Relaxed structures from a DFT study of the 180° domain wall on (11-20) in wurtzite Al0.500Mg0.250Zr0.250N

They can include metastable forms and reference structures, such as a clean host or a free molecule. Learned potentials proposed many of the starting structures, and made any amorphous part.

The alloy with the wall at one place (60 Al, 30 Mg, 120 N and 30 Zr atoms), relaxed in r2SCAN+rVV10:
240
Lattice="9.9752 0 -0.0067 0 11.5368 -0.0081 -0.017 2.8657 25.0344" pbc="T T T"
N 7.712 3.189 0.723
N 7.822 8.92 0.726
Zr 9.954 3.13 0.843
Al 7.226 5.027 0.759
N 5.228 10.7 0.818
Mg 7.283 10.864 0.763
Al 2.196 5.102 0.906
N 5.317 5.229 0.884
Mg 0.005 9.038 0.877
Al 4.71 8.992 0.939
N 2.709 9.078 0.882
N 0.341 11.019 0.857
Al 2.268 10.95 0.882
N 2.485 3.135 0.953
Zr 4.673 3.229 0.981
N 0.326 5.148 0.979
N 7.8 5.921 2.319
N 2.852 5.979 2.446
N 0.211 2.011 2.532
Zr 7.372 2.027 2.506
Al 4.747 6.118 2.453
Al 9.731 6.078 2.453
N 0.021 7.877 2.546
N 5.253 7.964 2.53
Zr 7.501 8.021 2.485
Mg 4.754 11.672 2.496
Al 9.792 11.67 2.548
N 2.696 11.819 2.495
Al 2.136 2.027 2.587
N 5.31 2.169 2.644
Mg 2.144 8.02 2.554
N 7.876 11.602 2.658
N 5.271 4.949 3.999
N 2.759 3.002 4.14
Zr 2.152 4.992 4.12
N 0.064 5.103 4.108
Al 4.762 9.036 4.101
Al 2.239 10.935 4.124
Al 4.718 3.038 4.201
N 7.775 3.056 4.186
Zr 7.526 5.005 4.161
Mg 9.785 8.997 4.241
N 2.86 9.104 4.208
N 0.38 10.955 4.215
Mg 9.812 2.97 4.289
N 7.689 8.955 4.299
N 5.363 10.799 4.287
Al 7.244 10.808 4.29
N 5.225 7.983 5.695
N 2.889 11.873 5.694
Al 4.779 11.867 5.717
N 5.137 2.216 5.819
Zr 4.965 5.907 5.833
Zr 2.322 7.952 5.846
Al 7.21 8.01 5.789
N 7.857 11.697 5.843
Al 9.748 11.825 5.804
N 0.444 2.018 5.902
Al 2.265 2.136 5.868
Mg 7.233 2.121 5.905
N 2.831 5.845 5.897
N 0.379 7.966 5.889
N 7.486 6.12 5.987
Mg 9.71 6.069 6.004
N 5.312 10.985 7.335
N 7.507 8.982 7.362
Al 7.265 10.898 7.395
Al 4.695 3.07 7.464
Mg 9.886 3.145 7.477
N 7.826 3.28 7.458
N 5.343 4.886 7.539
Zr 4.981 9.004 7.514
Mg 9.744 8.983 7.481
N 0.282 10.945 7.508
Zr 2.311 10.95 7.49
N 2.748 3.143 7.566
Al 2.192 5.021 7.58
Al 7.248 4.997 7.596
N 0.364 5.134 7.674
N 2.848 8.885 7.657
N 5.422 2.239 9.002
N 2.74 6.118 9.038
Zr 7.575 2.194 9.115
Zr 7.509 7.94 9.145
N 7.803 11.576 9.086
Mg 4.818 11.836 9.132
N 2.762 11.964 9.145
Al 2.07 2.145 9.187
N 7.805 5.887 9.22
Al 9.77 5.984 9.197
Mg 4.797 6.062 9.159
Al 2.148 7.927 9.214
Al 9.759 11.707 9.185
N 0.144 2.024 9.253
N 0.163 7.911 9.297
N 5.451 8.008 9.258
N 2.819 8.85 10.669
Al 7.275 10.807 10.739
Zr 4.923 3.156 10.751
Zr 2.28 5.077 10.791
Al 4.671 8.863 10.762
N 7.901 9.023 10.843
N 5.358 10.636 10.773
N 0.212 10.803 10.824
Mg 2.286 10.84 10.834
N 2.731 2.97 10.859
Mg 9.758 3.146 10.94
N 7.603 3.278 10.854
Al 7.242 5.076 10.896
N 0.248 5.205 10.876
N 5.307 5.166 10.921
Al 9.834 8.961 10.877
N 5.273 7.896 12.338
N 7.656 11.732 12.312
N 2.796 6.071 12.415
Al 4.677 6.078 12.438
Mg 2.283 7.99 12.413
Al 9.625 11.737 12.364
Al 2.193 2.022 12.531
N 5.316 2.188 12.484
N 7.821 5.911 12.527
Al 9.79 6.026 12.5
Zr 7.437 7.932 12.514
Zr 5.001 11.745 12.479
N 0.249 2.009 12.641
Mg 7.531 2.213 12.59
N 0.078 7.966 12.56
N 2.885 11.808 12.609
N 4.86 5.185 14.032
N 9.886 10.758 14.017
N 9.912 4.957 14.058
N 2.426 2.995 14.19
Al 0.45 3.145 14.175
Zr 5.2 3.257 14.241
Al 7.976 4.965 14.239
Mg 2.681 5.123 14.224
Zr 4.956 8.884 14.22
Al 0.467 8.96 14.153
Mg 7.72 10.881 14.156
N 7.111 8.933 14.265
N 2.514 9.015 14.305
Al 2.849 10.927 14.268
N 7.286 3.252 14.377
N 4.843 10.957 14.439
N 9.724 2.319 15.731
N 9.761 8.096 15.702
Zr 0.274 11.889 15.712
Mg 5.235 5.947 15.835
N 7.425 5.852 15.85
Mg 0.368 6.015 15.842
N 7.299 12.047 15.843
Al 2.867 2.22 15.86
Al 7.845 2.347 15.9
Zr 7.671 7.867 15.924
N 2.388 11.858 15.867
Al 5.376 11.959 15.942
N 4.776 2.183 16.049
N 2.415 6.17 15.982
Al 2.898 7.942 15.97
N 4.869 7.95 15.962
N 2.324 3.204 17.368
Al 2.83 5.063 17.415
N 2.386 9.088 17.419
N 9.667 10.899 17.435
Mg 0.25 3.264 17.535
N 4.738 4.872 17.477
Al 7.923 5.057 17.523
Zr 0.317 8.922 17.538
Al 3.004 10.901 17.458
Al 5.394 3.133 17.589
N 7.35 3.163 17.62
N 9.737 5.219 17.616
Zr 7.584 10.931 17.567
N 4.991 11.045 17.557
N 7.468 8.859 17.737
Mg 5.212 8.972 17.687
N 2.392 11.761 18.98
Zr 2.693 2.202 19.126
N 2.347 5.903 19.093
Al 0.411 5.997 19.138
Zr 5.206 6.041 19.126
N 7.338 6.114 19.117
N 4.838 2.243 19.208
Mg 0.324 11.804 19.16
Al 5.332 11.93 19.236
Al 7.947 2.226 19.253
N 9.836 2.247 19.346
N 4.745 7.926 19.272
N 9.855 7.864 19.315
Mg 2.742 7.997 19.298
N 7.303 11.936 19.332
Al 7.904 7.968 19.356
Mg 2.853 10.736 20.739
Al 5.359 3.13 20.834
N 7.275 3.069 20.845
N 9.939 5.045 20.757
N 9.746 10.683 20.775
Al 7.84 10.778 20.812
N 4.904 10.978 20.756
Al 0.316 3.188 20.887
N 4.845 4.95 20.886
Zr 7.841 5.088 20.873
Mg 5.296 8.921 20.933
N 7.374 8.933 20.888
N 2.211 3.088 21.013
Zr 2.727 5.099 20.957
Al 0.372 8.838 20.986
N 2.23 8.834 21.108
Zr 0.356 11.904 22.328
N 7.436 11.91 22.398
N 4.728 13.832 22.373
Mg 0.311 6.116 22.546
Al 7.839 7.957 22.492
N 9.659 7.997 22.452
Zr 5.229 11.866 22.505
N 2.452 11.967 22.494
Al 7.839 13.844 22.535
N 9.741 13.911 22.513
N 7.382 6.092 22.584
Al 2.908 7.963 22.629
Al 2.87 13.832 22.599
N 2.395 6.099 22.71
Mg 5.271 6.103 22.658
N 4.756 8.062 22.691
N 7.344 3.267 24.016
Al 7.866 5.025 24.083
N 9.789 4.958 24.134
Mg 0.322 8.806 24.127
Zr 7.922 10.754 24.097
N 0.084 10.871 24.063
Al 0.329 3.174 24.207
N 2.295 3.192 24.162
Mg 5.267 3.172 24.21
Al 2.772 5.03 24.209
N 7.279 8.783 24.153
Al 5.29 8.91 24.196
Zr 2.637 10.785 24.242
N 4.659 5.101 24.331
N 2.417 8.753 24.307
N 4.848 10.77 24.317

The alloy with the wall at one place (60 Al, 30 Mg, 120 N and 30 Zr atoms), relaxed in r2SCAN+rVV10:
240
Lattice="9.9752 0 0 0 11.5368 0 -0.0057 2.7967 25.0263" pbc="T T T"
N 9.86 4.934 0.603
Al 0.568 3.191 0.718
N 4.836 5.251 0.713
N 0.357 10.736 0.674
N 2.57 3.098 0.795
Al 7.969 4.917 0.816
Al 9.779 8.953 0.778
Al 2.33 10.828 0.85
Mg 7.411 10.982 0.794
Zr 5.113 3.282 0.894
Mg 2.721 5.194 0.861
Zr 4.918 8.929 0.94
N 7.772 8.953 0.907
N 7.238 3.199 0.971
N 2.83 9.002 0.996
N 5.248 10.959 1.037
Zr 9.932 0.469 2.339
N 0.463 2.414 2.446
N 0.195 8.059 2.375
N 2.702 0.34 2.479
N 7.871 0.524 2.484
Al 2.349 2.298 2.489
N 7.821 5.818 2.488
Mg 0.072 5.926 2.455
Al 2.184 7.996 2.49
Al 4.652 0.344 2.57
Al 7.19 2.285 2.617
Mg 4.715 6.082 2.558
N 2.593 6.197 2.65
Zr 7.507 7.816 2.64
N 5.455 7.989 2.633
N 5.231 2.125 2.7
N 2.861 3.279 4.049
N 5.407 4.909 4.094
Al 7.293 4.952 4.08
N 2.457 9.029 4.101
Al 2.268 10.915 4.101
Zr 7.305 10.932 4.148
N 0.32 11.013 4.101
N 5.245 11.004 4.13
Al 4.78 3.163 4.19
Mg 9.769 3.243 4.234
Al 2.183 5.165 4.151
Mg 4.625 8.996 4.247
N 7.683 3.104 4.253
N 0.346 5.176 4.322
Zr 0.137 8.934 4.283
N 7.92 8.946 4.386
N 7.689 6.104 5.699
N 2.881 11.762 5.654
Zr 2.416 2.217 5.834
Al 7.157 2.205 5.837
N 2.866 5.918 5.784
Zr 4.938 6.021 5.767
Al 9.674 6.048 5.773
N 5.401 7.986 5.836
Al 4.779 11.835 5.764
Mg 9.754 11.9 5.848
N 5.172 2.231 5.857
Al 7.26 8.028 5.933
N 7.664 11.908 5.887
N 0.427 2.272 6.015
N 0.205 7.833 6.014
Mg 2.333 7.941 5.978
N 5.343 10.938 7.321
N 0.027 5.026 7.4
N 0.212 10.685 7.4
Mg 2.298 10.677 7.357
Al 7.255 10.838 7.422
N 7.815 2.999 7.456
Al 9.716 3.149 7.49
Al 4.816 3.167 7.518
N 5.355 4.958 7.51
Zr 2.161 5.115 7.545
Zr 7.468 5.076 7.556
Mg 4.792 8.891 7.596
N 7.75 8.948 7.561
Al 9.707 8.855 7.566
N 2.919 3.17 7.685
N 2.802 8.8 7.712
N 5.362 2.214 8.993
Zr 0.021 11.884 8.989
N 7.717 11.878 9.011
Al 7.261 2.241 9.109
N 0.357 2.432 9.136
N 0.243 8.031 9.096
Zr 4.813 11.835 9.064
N 2.633 11.989 9.129
Mg 4.822 6.126 9.193
Mg 9.852 6.112 9.217
Al 2.124 7.956 9.176
Al 7.237 7.957 9.203
Al 2.274 2.334 9.258
N 2.54 6.047 9.307
N 7.698 6.124 9.273
N 5.389 8.034 9.323
N 7.446 3.232 10.66
Al 7.902 5.013 10.802
Zr 7.786 10.838 10.836
N 9.91 10.904 10.79
Mg 5.346 3.119 10.886
N 2.332 3.202 10.933
Al 2.877 5.01 10.877
N 4.726 5.032 10.888
N 9.814 4.993 10.931
N 2.329 8.734 10.924
Mg 0.173 8.836 10.892
Al 5.355 8.915 10.899
Zr 2.576 10.77 10.901
N 4.908 10.775 10.928
Al 0.36 3.189 10.964
N 7.39 8.826 10.965
N 7.355 6.005 12.4
N 4.737 2.02 12.484
Al 2.882 2.192 12.516
Mg 7.864 2.266 12.457
N 9.909 2.327 12.548
Zr 5.214 6.041 12.494
Al 7.855 7.868 12.508
Al 2.882 7.965 12.483
N 4.776 8.123 12.526
Al 5.273 11.818 12.543
N 7.206 11.838 12.479
N 2.387 11.891 12.508
Zr 0.412 5.99 12.583
N 2.567 5.997 12.614
Mg 0.331 11.9 12.617
N 9.698 7.925 12.672
N 2.272 8.881 14.001
N 7.217 8.739 14.101
Al 0.374 8.943 14.114
Al 5.318 8.919 14.14
Mg 5.271 2.936 14.213
Al 0.411 3.057 14.197
N 2.386 3.115 14.175
Al 2.986 4.896 14.239
Zr 7.723 4.886 14.23
N 9.794 4.886 14.186
N 9.678 10.674 14.171
N 5.081 10.817 14.239
Zr 7.667 10.84 14.213
Mg 2.912 10.89 14.184
N 4.903 5.02 14.28
N 7.31 2.964 14.353
Zr 2.622 7.804 15.731
N 4.839 7.844 15.693
N 0.049 7.908 15.729
Al 2.891 2.205 15.817
N 9.765 2.304 15.841
N 2.5 5.794 15.819
Mg 0.283 11.87 15.781
N 2.353 11.944 15.834
Mg 0.397 5.801 15.92
Al 5.286 5.922 15.886
N 7.194 6.011 15.896
Zr 7.954 7.885 15.87
Al 5.342 11.847 15.875
N 4.767 2.08 16.004
Al 7.89 2.172 15.96
N 7.323 11.81 16.044
N 2.278 3.225 17.326
Al 0.332 3.215 17.423
N 4.704 10.825 17.381
Al 5.399 3.12 17.452
Al 2.886 5.019 17.528
N 4.835 5.009 17.494
Zr 5.216 8.835 17.51
N 0.042 10.795 17.548
Zr 2.413 10.813 17.474
Al 8.095 10.857 17.53
N 7.274 2.966 17.567
N 9.827 4.949 17.573
Mg 7.845 4.97 17.591
N 2.516 8.697 17.574
N 7.396 8.98 17.638
Mg 0.304 8.762 17.656
N 4.698 2.292 19.029
N 7.41 11.824 19.037
Al 8.013 2.173 19.104
Zr 2.604 2.287 19.138
Al 5.317 5.956 19.117
Zr 5.207 11.874 19.097
N -0.001 2.267 19.161
Mg 0.388 5.937 19.215
N 2.49 5.944 19.187
N 7.203 6.13 19.193
Al 2.861 7.789 19.215
N 4.76 7.786 19.179
Al 7.914 7.862 19.312
N 2.548 11.744 19.314
Mg 0.322 11.779 19.317
N 9.746 7.916 19.375
N 4.87 5.06 20.74
N 2.311 8.93 20.67
N 7.446 2.899 20.766
Mg 5.35 3.037 20.812
Al 2.908 5.037 20.807
Zr 7.796 4.978 20.833
Al 0.348 8.873 20.835
Zr 7.791 10.738 20.8
Al 0.35 3.134 20.871
N 2.262 3.286 20.865
N 9.774 4.898 20.929
Mg 5.313 8.826 20.871
Al 2.902 10.759 20.897
N 4.877 10.842 20.874
N 7.376 8.732 20.951
N 9.798 10.72 21.005
N 2.281 11.615 22.391
N 7.287 11.87 22.448
Al 7.946 13.687 22.446
N 2.552 5.859 22.517
Zr 5.251 6.069 22.493
Al 8.017 7.859 22.537
Zr 2.628 7.954 22.539
N 9.938 8.002 22.512
Al 0.443 11.703 22.517
Al 5.339 11.745 22.469
N 4.806 13.486 22.455
Mg 2.767 13.59 22.455
N 9.895 13.614 22.5
Mg 0.364 5.892 22.587
N 7.35 6.096 22.575
N 4.721 8.045 22.649
N 7.279 3.045 23.943
Al 0.525 3.042 24.093
Zr 5.216 3.008 24.107
Zr 7.664 10.732 24.15
N 5.226 10.751 24.101
Al 2.76 4.928 24.197
N 4.725 5.012 24.169
N 7.362 8.661 24.199
Al 5.407 8.846 24.2
Al 0.337 8.853 24.185
N 2.182 8.906 24.212
Mg 2.702 10.814 24.17
N 9.821 10.778 24.16
N 2.491 3.06 24.271
Mg 7.964 4.976 24.296
N 0.082 4.836 24.356

The alloy with the wall at one place (60 Al, 30 Mg, 120 N and 30 Zr atoms), relaxed in r2SCAN+rVV10:
240
Lattice="9.9752 0 0 0 11.5368 0 -0.0057 2.7967 25.0263" pbc="T T T"
N 9.862 4.933 0.607
Al 0.568 3.19 0.722
N 4.837 5.25 0.716
N 0.355 10.739 0.686
N 2.571 3.098 0.8
Al 7.97 4.916 0.818
Al 9.78 8.954 0.786
Mg 7.414 10.984 0.804
Zr 5.113 3.281 0.899
Mg 2.723 5.194 0.866
Zr 4.921 8.931 0.946
N 7.773 8.954 0.915
Al 2.33 10.83 0.859
N 7.239 3.199 0.977
N 2.832 9.005 1.003
N 5.249 10.961 1.047
Zr 9.934 0.467 2.356
N 0.197 8.061 2.382
N 2.7 0.34 2.491
N 7.873 0.524 2.497
Al 2.349 2.3 2.494
N 0.462 2.413 2.45
N 7.822 5.82 2.488
Mg 0.073 5.928 2.457
Al 2.186 7.999 2.496
Al 4.652 0.345 2.58
Al 7.189 2.284 2.623
Mg 4.718 6.084 2.558
Zr 7.509 7.818 2.647
N 5.456 7.991 2.639
N 5.231 2.127 2.707
N 2.597 6.2 2.654
N 2.863 3.285 4.051
N 5.407 4.913 4.097
Al 7.292 4.954 4.077
N 2.459 9.031 4.107
Al 2.268 10.916 4.116
N 0.319 11.011 4.124
N 5.243 11.008 4.143
Al 4.78 3.166 4.197
Mg 9.766 3.247 4.235
Al 2.187 5.168 4.153
Zr 7.306 10.935 4.161
N 7.679 3.107 4.26
N 0.351 5.181 4.324
Zr 0.138 8.934 4.291
Mg 4.628 9.001 4.252
N 7.925 8.951 4.392
N 7.702 6.112 5.686
N 2.869 11.765 5.671
Zr 2.406 2.224 5.835
Al 7.154 2.203 5.844
N 2.864 5.925 5.793
Zr 4.936 6.033 5.764
Al 9.688 6.052 5.777
N 5.415 7.996 5.84
Al 4.766 11.84 5.774
N 5.168 2.232 5.864
Al 7.274 8.034 5.943
N 7.664 11.906 5.904
Mg 9.756 11.896 5.879
N 0.419 2.276 6.003
N 0.211 7.839 6.032
Mg 2.339 7.957 5.985
N 5.335 10.964 7.341
N 0.03 5.025 7.409
Mg 2.272 10.701 7.394
Al 7.241 10.836 7.432
N 7.817 2.994 7.46
Al 9.719 3.139 7.488
Al 4.81 3.178 7.519
N 5.365 4.962 7.492
Zr 7.476 5.075 7.522
N 0.19 10.694 7.455
Zr 2.171 5.13 7.559
Al 9.736 8.845 7.6
Mg 4.804 8.91 7.59
N 7.76 8.944 7.578
N 2.904 3.174 7.682
N 2.817 8.824 7.71
N 5.391 2.268 9.018
Al 7.258 2.266 9.13
N 0.338 2.392 9.137
N 0.34 8.005 9.123
Zr 9.848 11.85 9.056
Zr 4.78 11.882 9.069
N 7.65 11.868 9.055
N 2.671 12.005 9.131
Mg 4.815 6.109 9.201
N 7.68 6.128 9.248
Mg 9.764 6.109 9.228
Al 2.195 7.944 9.177
Al 7.209 7.977 9.225
Al 2.231 2.336 9.272
N 2.677 6.046 9.31
N 5.386 8.057 9.339
N 7.845 3.256 10.63
Al 7.213 5.048 10.74
Mg 4.763 3.112 10.845
Al 9.737 3.186 10.842
N 0.347 4.972 10.832
Al 2.228 5.004 10.844
Al 4.704 8.832 10.824
Mg 9.789 8.867 10.825
Zr 7.231 10.767 10.82
N 0.305 10.868 10.767
N 2.699 3.192 10.853
N 5.36 5.047 10.855
N 2.806 8.714 10.889
N 7.745 8.803 10.881
Zr 2.358 10.797 10.858
N 5.047 10.76 10.911
N 5.228 2.007 12.414
Mg 7.258 2.189 12.397
N 7.63 6.04 12.389
Al 7.201 7.907 12.401
N 7.787 11.763 12.41
N 0.306 2.334 12.461
Al 2.244 2.264 12.456
Zr 4.827 6.031 12.472
Zr 9.838 5.998 12.495
Al 2.227 7.885 12.457
N 5.268 8.075 12.475
N 2.747 11.943 12.484
Al 4.71 11.852 12.548
Mg 9.911 11.876 12.527
N 2.647 5.955 12.566
N 0.336 7.974 12.574
N 2.402 8.895 14.038
N 7.286 8.765 14.111
Al 5.314 8.947 14.144
Mg 5.217 2.899 14.2
Al 0.338 3.086 14.216
N 2.358 3.118 14.202
Al 2.933 4.88 14.247
Zr 7.555 4.859 14.243
N 9.672 4.87 14.179
Al 0.445 8.963 14.156
N 9.776 10.676 14.228
N 5.071 10.834 14.208
Zr 7.738 10.836 14.202
Mg 2.822 10.892 14.231
N 4.925 5.006 14.283
N 7.318 2.916 14.358
Zr 2.66 7.796 15.741
N 4.866 7.845 15.694
N 0.061 7.895 15.709
Al 2.882 2.204 15.832
N 2.493 5.783 15.814
Mg 0.293 11.883 15.817
N 9.753 2.303 15.851
Mg 0.377 5.79 15.878
Al 5.271 5.924 15.903
N 7.173 6.012 15.92
Zr 7.964 7.877 15.861
Al 5.357 11.84 15.856
N 2.348 11.954 15.871
N 4.759 2.071 16.006
Al 7.881 2.154 15.971
N 7.334 11.8 16.045
N 2.273 3.225 17.336
Al 0.329 3.22 17.428
N 4.714 10.818 17.377
Al 5.393 3.119 17.453
Al 2.87 5.017 17.534
N 4.82 5.006 17.502
Zr 5.241 8.833 17.517
Zr 2.417 10.804 17.495
Al 8.1 10.85 17.534
N 7.269 2.967 17.573
Mg 7.854 4.969 17.595
N 9.839 4.96 17.562
N 2.518 8.689 17.579
N 7.413 8.973 17.639
N 0.048 10.786 17.568
Mg 0.306 8.75 17.652
N 4.698 2.288 19.033
N 7.412 11.821 19.042
Al 8.01 2.172 19.109
Zr 2.605 2.284 19.144
Al 5.317 5.953 19.121
Zr 5.211 11.871 19.095
N -0.004 2.268 19.165
Mg 0.389 5.937 19.216
N 2.49 5.944 19.194
N 7.204 6.125 19.198
Al 2.865 7.788 19.221
N 4.765 7.785 19.182
Al 7.92 7.858 19.314
N 2.553 11.743 19.326
Mg 0.322 11.779 19.328
N 9.751 7.914 19.379
N 4.87 5.058 20.745
N 2.315 8.931 20.675
N 7.446 2.897 20.773
Mg 5.349 3.034 20.817
Al 2.909 5.036 20.812
Zr 7.796 4.976 20.838
Al 0.35 8.872 20.838
Zr 7.791 10.737 20.806
Al 0.35 3.133 20.876
N 2.263 3.284 20.87
N 9.774 4.897 20.931
Mg 5.317 8.825 20.875
Al 2.908 10.759 20.906
N 4.883 10.843 20.877
N 7.38 8.729 20.953
N 9.799 10.719 21.014
N 2.284 11.614 22.399
N 2.554 5.858 22.522
Zr 5.252 6.068 22.498
Al 8.02 7.858 22.54
Zr 2.628 7.953 22.544
N 9.941 8.001 22.517
Al 0.445 11.702 22.524
Al 5.341 11.745 22.474
N 7.289 11.869 22.455
N 4.807 13.486 22.463
Mg 2.767 13.59 22.463
N 9.897 13.614 22.507
Al 7.947 13.686 22.453
Mg 0.365 5.891 22.589
N 7.351 6.096 22.58
N 4.722 8.044 22.653
N 7.281 3.044 23.951
Al 0.525 3.043 24.101
Zr 5.218 3.007 24.114
N 5.227 10.751 24.108
Al 2.761 4.928 24.202
N 4.726 5.011 24.174
N 7.364 8.661 24.202
Al 5.408 8.846 24.203
Al 0.339 8.853 24.19
N 2.184 8.906 24.217
Zr 7.665 10.731 24.157
Mg 2.705 10.814 24.177
N 9.822 10.778 24.168
N 2.491 3.06 24.279
Mg 7.966 4.976 24.3
N 0.083 4.837 24.358

The alloy with the wall at one place (60 Al, 30 Mg, 120 N and 30 Zr atoms), relaxed in r2SCAN+rVV10:
240
Lattice="9.9752 0 0 0 11.5368 0 -0.0057 2.7967 25.0263" pbc="T T T"
N 9.859 4.934 0.607
Al 0.566 3.189 0.723
N 4.834 5.25 0.715
N 0.353 10.739 0.684
N 2.568 3.097 0.799
Al 7.966 4.917 0.82
Al 9.777 8.954 0.783
Mg 7.409 10.984 0.802
Zr 5.11 3.281 0.897
Mg 2.72 5.194 0.863
Zr 4.917 8.93 0.943
N 7.77 8.953 0.911
Al 2.329 10.829 0.856
N 7.236 3.198 0.978
N 2.828 9.003 0.999
N 5.244 10.96 1.044
Zr 9.931 0.465 2.355
N 0.459 2.41 2.45
N 0.193 8.06 2.38
N 2.697 0.338 2.489
N 7.869 0.522 2.496
Al 2.347 2.298 2.494
N 7.819 5.817 2.492
Mg 0.07 5.926 2.459
Al 2.183 7.997 2.494
Al 4.649 0.343 2.579
Al 7.184 2.282 2.623
Mg 4.714 6.082 2.561
Zr 7.505 7.816 2.644
N 5.453 7.99 2.637
N 5.227 2.126 2.707
N 2.592 6.197 2.653
N 2.859 3.282 4.052
N 5.402 4.912 4.103
Al 7.287 4.951 4.081
N 2.455 9.027 4.106
Al 2.264 10.912 4.113
N 0.314 11.006 4.121
N 5.24 11.006 4.142
Al 4.776 3.164 4.199
Mg 9.761 3.243 4.234
Al 2.183 5.165 4.154
Zr 7.303 10.931 4.161
N 7.673 3.103 4.262
N 0.347 5.177 4.325
Zr 0.135 8.928 4.291
Mg 4.626 8.997 4.252
N 7.921 8.945 4.393
N 7.695 6.105 5.693
N 2.865 11.761 5.668
Zr 2.4 2.22 5.835
Al 7.149 2.197 5.846
N 2.862 5.92 5.793
Zr 4.934 6.029 5.773
Al 9.682 6.044 5.78
N 5.412 7.992 5.843
Al 4.761 11.836 5.774
N 5.163 2.229 5.869
Al 7.272 8.027 5.945
N 7.661 11.9 5.905
Mg 9.753 11.89 5.877
N 0.413 2.27 6.002
N 0.208 7.832 6.032
Mg 2.337 7.951 5.984
N 5.331 10.96 7.342
N 0.025 5.019 7.41
Mg 2.274 10.696 7.392
Al 7.235 10.827 7.431
N 7.81 2.986 7.463
Al 9.714 3.133 7.487
Al 4.801 3.175 7.525
N 5.357 4.959 7.509
Zr 7.465 5.066 7.53
N 0.19 10.685 7.451
Zr 2.17 5.127 7.56
Al 9.74 8.836 7.602
Mg 4.801 8.902 7.597
N 7.761 8.936 7.581
N 2.895 3.17 7.683
N 2.813 8.817 7.709
N 5.381 2.275 9.032
Zr 9.836 11.84 9.048
Al 7.248 2.265 9.133
N 0.33 2.38 9.135
N 0.346 7.991 9.126
Zr 4.787 11.881 9.073
N 7.634 11.858 9.061
N 2.684 12.004 9.119
Mg 4.824 6.1 9.242
Mg 9.746 6.103 9.216
Al 2.205 7.933 9.18
Al 7.209 7.972 9.231
Al 2.227 2.327 9.275
N 2.689 6.035 9.31
N 7.66 6.118 9.259
N 5.391 8.055 9.346
N 7.828 3.258 10.629
N 0.326 10.859 10.743
Al 9.722 3.182 10.829
N 0.341 4.962 10.805
Al 2.218 4.988 10.826
Al 7.206 5.056 10.769
Al 4.727 8.809 10.849
Mg 9.798 8.873 10.816
Zr 2.384 10.79 10.84
Zr 7.202 10.751 10.82
Mg 4.755 3.108 10.876
N 2.683 3.176 10.86
N 2.829 8.699 10.882
N 7.752 8.796 10.885
N 5.028 10.752 10.926
N 5.346 5.074 10.951
N 5.251 1.984 12.441
Mg 7.236 2.182 12.389
N 7.738 6.047 12.378
Al 7.222 7.902 12.431
N 7.793 11.753 12.403
N 0.272 2.325 12.462
Al 2.203 2.268 12.491
Zr 9.885 6.019 12.457
Al 2.246 7.933 12.475
N 5.332 8.058 12.528
N 2.727 11.929 12.486
Mg 9.867 11.873 12.469
N 2.547 5.955 12.562
Zr 4.717 6.015 12.569
N 0.407 8.016 12.588
Al 4.678 11.835 12.615
N 7.828 8.709 14.044
N 2.846 8.885 13.972
Mg 4.83 3.005 14.107
N 2.66 3.101 14.124
N 0.107 4.872 14.145
Al 9.818 8.9 14.092
Al 4.746 8.987 14.087
Mg 2.166 10.865 14.134
Al 9.729 2.997 14.165
Al 2.119 4.841 14.18
Zr 7.432 4.928 14.188
N 9.905 10.73 14.188
N 5.297 10.805 14.18
Zr 7.642 10.835 14.178
N 7.744 2.955 14.264
N 5.334 5.037 14.255
Zr 2.498 7.798 15.707
N 4.922 7.834 15.688
N 0.093 7.923 15.743
Al 2.883 2.206 15.789
N 2.428 5.793 15.781
Al 5.362 11.849 15.819
N 2.327 11.955 15.84
N 9.755 2.291 15.911
Al 5.33 5.956 15.894
N 7.297 6.005 15.946
Zr 7.934 7.892 15.941
Mg 0.239 11.89 15.864
N 4.799 2.085 15.962
Al 7.883 2.153 16.004
Mg 0.271 5.816 15.962
N 7.366 11.813 16.032
N 2.29 3.227 17.312
N 4.707 10.849 17.342
Al 5.383 3.123 17.426
Al 0.349 3.215 17.44
Al 2.872 5.028 17.489
N 4.828 5.022 17.464
Zr 5.177 8.839 17.493
Zr 2.447 10.824 17.461
Al 8.083 10.856 17.549
N 7.253 2.973 17.572
N 9.829 4.935 17.621
Mg 7.855 4.952 17.631
N 2.551 8.697 17.557
N 0.026 10.786 17.582
Mg 0.321 8.781 17.69
N 7.366 9.005 17.683
N 4.697 2.298 19.016
N 7.399 11.84 19.04
Al 8.011 2.177 19.109
Zr 2.608 2.295 19.132
Al 5.307 5.959 19.111
Zr 5.203 11.879 19.078
N 0.001 2.265 19.171
Mg 0.394 5.942 19.239
N 2.494 5.944 19.174
N 7.194 6.132 19.203
Al 2.87 7.788 19.212
N 4.762 7.785 19.18
Al 7.897 7.87 19.324
Mg 0.336 11.778 19.328
N 2.563 11.75 19.307
N 9.734 7.914 19.382
N 4.867 5.06 20.736
N 2.306 8.933 20.662
N 7.445 2.905 20.77
Mg 5.348 3.037 20.807
Al 2.909 5.039 20.8
Zr 7.794 4.983 20.843
Al 0.341 8.876 20.84
Zr 7.783 10.744 20.798
Al 0.352 3.135 20.877
N 2.264 3.288 20.864
N 9.773 4.899 20.943
Mg 5.313 8.829 20.868
Al 2.908 10.762 20.892
N 4.881 10.847 20.866
N 7.374 8.737 20.965
N 9.792 10.722 21.011
N 2.281 11.614 22.388
N 7.286 11.873 22.449
Al 7.946 13.689 22.45
N 2.554 5.862 22.516
Zr 5.243 6.07 22.491
Al 8.014 7.862 22.545
Zr 2.625 7.959 22.536
N 9.937 8.003 22.517
Al 0.442 11.703 22.52
Al 5.338 11.747 22.466
N 4.805 13.489 22.455
Mg 2.765 13.592 22.456
N 9.896 13.615 22.506
Mg 0.365 5.895 22.595
N 7.343 6.099 22.583
N 4.718 8.048 22.649
N 7.278 3.045 23.949
Al 0.523 3.043 24.1
Zr 5.214 3.008 24.109
N 5.224 10.754 24.102
Al 2.759 4.929 24.199
N 4.723 5.013 24.17
N 7.36 8.664 24.206
Al 5.404 8.848 24.201
Al 0.336 8.854 24.19
N 2.182 8.907 24.213
Zr 7.663 10.733 24.151
Mg 2.703 10.816 24.169
N 9.82 10.78 24.165
N 2.489 3.06 24.275
Mg 7.962 4.977 24.3
N 0.08 4.837 24.359
